Relaxed crystal structures

Fe14Cu3Al10Si (Pmm2), relaxed in r2SCAN:
{"group": "Pmm2", "cell": {"a": 3.808, "b": 3.465, "c": 26.536}, "sites": [["Cu", "1a", 0, 0, 0], ["Al", "1d", 0.5, 0.5, 0], ["Cu", "1c", 0.5, 0, 0.0722], ["Al", "1b", 0, 0.5, 0.0744], ["Fe", "1a", 0, 0, 0.1462], ["Al", "1d", 0.5, 0.5, 0.148], ["Fe", "1c", 0.5, 0, 0.2215], ["Al", "1b", 0, 0.5, 0.2193], ["Fe", "1a", 0, 0, 0.2898], ["Fe", "1d", 0.5, 0.5, 0.2888], ["Fe", "1c", 0.5, 0, 0.3563], ["Si", "1b", 0, 0.5, 0.3552], ["Fe", "1a", 0, 0, 0.4227], ["Al", "1d", 0.5, 0.5, 0.4272], ["Fe", "1c", 0.5, 0, 0.4962], ["Fe", "1b", 0, 0.5, 0.4963], ["Fe", "1a", 0, 0, 0.5679], ["Al", "1d", 0.5, 0.5, 0.5664], ["Fe", "1c", 0.5, 0, 0.6396], ["Al", "1b", 0, 0.5, 0.6405], ["Fe", "1a", 0, 0, 0.7102], ["Fe", "1d", 0.5, 0.5, 0.7103], ["Fe", "1c", 0.5, 0, 0.7792], ["Al", "1b", 0, 0.5, 0.7805], ["Fe", "1a", 0, 0, 0.8538], ["Al", "1d", 0.5, 0.5, 0.8521], ["Cu", "1c", 0.5, 0, 0.9278], ["Al", "1b", 0, 0.5, 0.9256]]}
